Relaxed structures from a DFT study of the gas-phase silylation MoCl4 + Si2H6 → Mo(SiH3)Cl3 + SiH3Cl

They can include metastable forms and fragments. Learned potentials proposed many of the starting structures.

A free molecule (3 Cl, 3 H, 1 Mo and 1 Si atoms, triplet), relaxed in ωB97X-D3(BJ):
8
pbc="F F F"
Mo 1.22 0.392 0.386
Cl 2.167 0.117 -1.607
Cl 0.598 2.433 1.015
Cl 1.473 -1.186 1.931
Si -1.026 -0.33 -0.324
H -0.961 -1.728 -0.825
H -1.957 -0.26 0.833
H -1.514 0.563 -1.408

A free molecule (3 Cl, 3 H, 1 Mo and 1 Si atoms, singlet), relaxed in ωB97X-D3(BJ):
8
pbc="F F F"
Mo 0.513 0.465 -1.138
Cl 0.329 -1.444 -2.26
Cl -1.03 2.031 -1.452
Cl 2.477 1.047 -0.274
Si -0.43 -0.394 0.962
H 0.406 -1.522 1.454
H -1.818 -0.873 0.728
H -0.447 0.69 1.981

The products' complex (4 Cl, 6 H, 1 Mo and 2 Si atoms, triplet), relaxed in ωB97X-D3(BJ):
13
pbc="F F F"
Mo 0.9 -0.392 1.422
Cl 2.484 -1.976 1.177
Cl -1.26 -0.323 2.122
Cl -0.17 -1.839 -0.551
Cl 1.857 1.042 2.85
Si -1.963 -0.86 -1.035
H -1.758 0.583 -0.826
H -3.034 -1.433 -0.202
H -2.162 -1.182 -2.464
Si 1.227 1.322 -0.361
H 2.662 1.704 -0.415
H 0.408 2.514 -0.012
H 0.809 0.84 -1.705
